Relaxed structures: P63mc CdBr2(0001) [4H polytype] on P63/mmc MoSe2(0001)

3 cells of CdBr2(0001) on 4 of MoSe2(0001), with [01-10] along [11-20]; the film is strained by −4.2% and −4.2% in the plane and +4.3% along its normal. The learned potential PET-MAD placed the film on the substrate, for up to three pairs of terminations. DFT then relaxed up to 6 Å on each side of the interface, with the rest of the substrate held and the rest of the film rigid, and the same atoms of each slab alone.

The interface (24 Br, 12 Cd, 16 Mo and 32 Se atoms), relaxed in r2SCAN+rVV10:
84
Lattice="6.6199 0 0 -3.31 5.733 0 0 0 64" pbc="T T F"
Se 1.66 0.955 7.292
Se 4.97 0.955 7.292
Se 0.005 3.822 7.292
Se 3.315 3.822 7.292
Mo 0.003 1.91 8.947
Mo 3.313 1.91 8.947
Mo -1.652 4.777 8.947
Mo 1.658 4.777 8.947
Se 1.657 0.954 10.596
Se 4.967 0.954 10.596
Se 0.002 3.821 10.596
Se 3.312 3.821 10.596
Se 0 1.911 13.881
Se 3.31 1.911 13.881
Se -1.655 4.777 13.881
Se 1.655 4.777 13.881
Mo 1.655 0.956 15.54
Mo 4.965 0.956 15.54
Mo 0 3.822 15.54
Mo 3.31 3.822 15.54
Se 0 1.911 17.199
Se 3.31 1.911 17.199
Se -1.655 4.777 17.199
Se 1.655 4.777 17.199
Se 1.655 0.956 20.444
Se 4.965 0.956 20.444
Se 0 3.822 20.444
Se 3.31 3.822 20.444
Mo 0 1.911 22.103
Mo 3.31 1.911 22.103
Mo -1.655 4.777 22.103
Mo 1.655 4.777 22.103
Se 1.655 0.956 23.762
Se 4.965 0.956 23.762
Se 0 3.822 23.762
Se 3.31 3.822 23.762
Se -0.007 1.906 27.019
Se 3.306 1.911 27.021
Se -1.655 4.776 27.02
Se 1.653 4.774 27.021
Mo 1.651 0.955 28.676
Mo 4.957 0.951 28.678
Mo -0.001 3.817 28.677
Mo 3.31 3.822 28.678
Se -0.01 1.904 30.328
Se 3.304 1.913 30.336
Se -1.65 4.779 30.329
Se 1.654 4.771 30.337
Br 4.072 0.538 33.823
Br 0.773 2.453 33.838
Br 4.061 4.35 33.836
Cd 6.275 0.535 35.473
Cd 2.97 2.445 35.489
Cd -0.34 4.361 35.473
Br 1.863 0.531 37.123
Br 5.18 2.447 37.123
Br 1.862 4.363 37.129
Br 4.071 0.536 40.329
Br 0.761 2.447 40.329
Br 4.071 4.358 40.329
Cd 1.864 0.537 41.981
Cd 5.174 2.448 41.981
Cd 1.864 4.359 41.981
Br 6.278 0.537 43.636
Br 2.968 2.448 43.636
Br -0.342 4.359 43.636
Br 4.074 0.526 46.901
Br 0.764 2.437 46.901
Br 4.074 4.348 46.901
Cd 6.28 0.524 48.554
Cd 2.97 2.435 48.554
Cd -0.34 4.346 48.554
Br 1.865 0.524 50.208
Br 5.175 2.435 50.208
Br 1.865 4.346 50.208
Br 4.074 0.524 53.429
Br 0.764 2.436 53.429
Br 4.074 4.346 53.429
Cd 1.867 0.526 55.069
Cd 5.177 2.437 55.069
Cd 1.867 4.348 55.069
Br 6.28 0.527 56.715
Br 2.97 2.438 56.715
Br -0.34 4.349 56.715

The strained slab of P63mc CdBr2(0001) [4H polytype] alone (24 Br and 12 Cd atoms), relaxed in r2SCAN+rVV10:
36
Lattice="6.6199 0 0 -3.31 5.733 0 0 0 36" pbc="T T F"
Br 4.066 0.537 6.551
Br 0.757 2.448 6.551
Br 4.065 4.36 6.553
Cd 6.272 0.537 8.201
Cd 2.963 2.447 8.203
Cd -0.346 4.358 8.2
Br 1.86 0.533 9.845
Br 5.17 2.447 9.844
Br 1.861 4.356 9.844
Br 4.071 0.535 13.063
Br 0.761 2.446 13.063
Br 4.071 4.357 13.063
Cd 1.864 0.536 14.714
Cd 5.174 2.447 14.714
Cd 1.864 4.358 14.714
Br 6.278 0.537 16.37
Br 2.968 2.448 16.37
Br -0.342 4.359 16.37
Br 4.074 0.525 19.635
Br 0.764 2.436 19.635
Br 4.074 4.347 19.635
Cd 6.28 0.523 21.287
Cd 2.97 2.434 21.287
Cd -0.34 4.345 21.287
Br 1.865 0.524 22.941
Br 5.175 2.435 22.941
Br 1.865 4.346 22.941
Br 4.074 0.524 26.163
Br 0.764 2.435 26.163
Br 4.074 4.346 26.163
Cd 1.867 0.525 27.803
Cd 5.177 2.436 27.803
Cd 1.867 4.347 27.803
Br 6.28 0.526 29.449
Br 2.97 2.437 29.449
Br -0.34 4.348 29.449
